Relaxed crystal structures

LuAlO3 (Imma), relaxed in r2SCAN:
{"group": "Imma", "cell": {"a": 5.171, "b": 7.413, "c": 5.191}, "sites": [["Lu", "4e", 0, 0.25, 0.5191], ["Al", "4a", 0, 0, 0], ["O", "4e", 0, 0.25, 0.0978], ["O", "8g", 0.25, 0.9457, 0.25]]}

LuAlO3 (Cmcm), relaxed in r2SCAN:
{"group": "Cmcm", "cell": {"a": 2.967, "b": 9.521, "c": 6.973}, "sites": [["Lu", "4c", 0, 0.257, 0.25], ["Al", "4a", 0, 0, 0], ["O", "4c", 0, 0.9297, 0.25], ["O", "8f", 0, 0.6321, 0.4458]]}
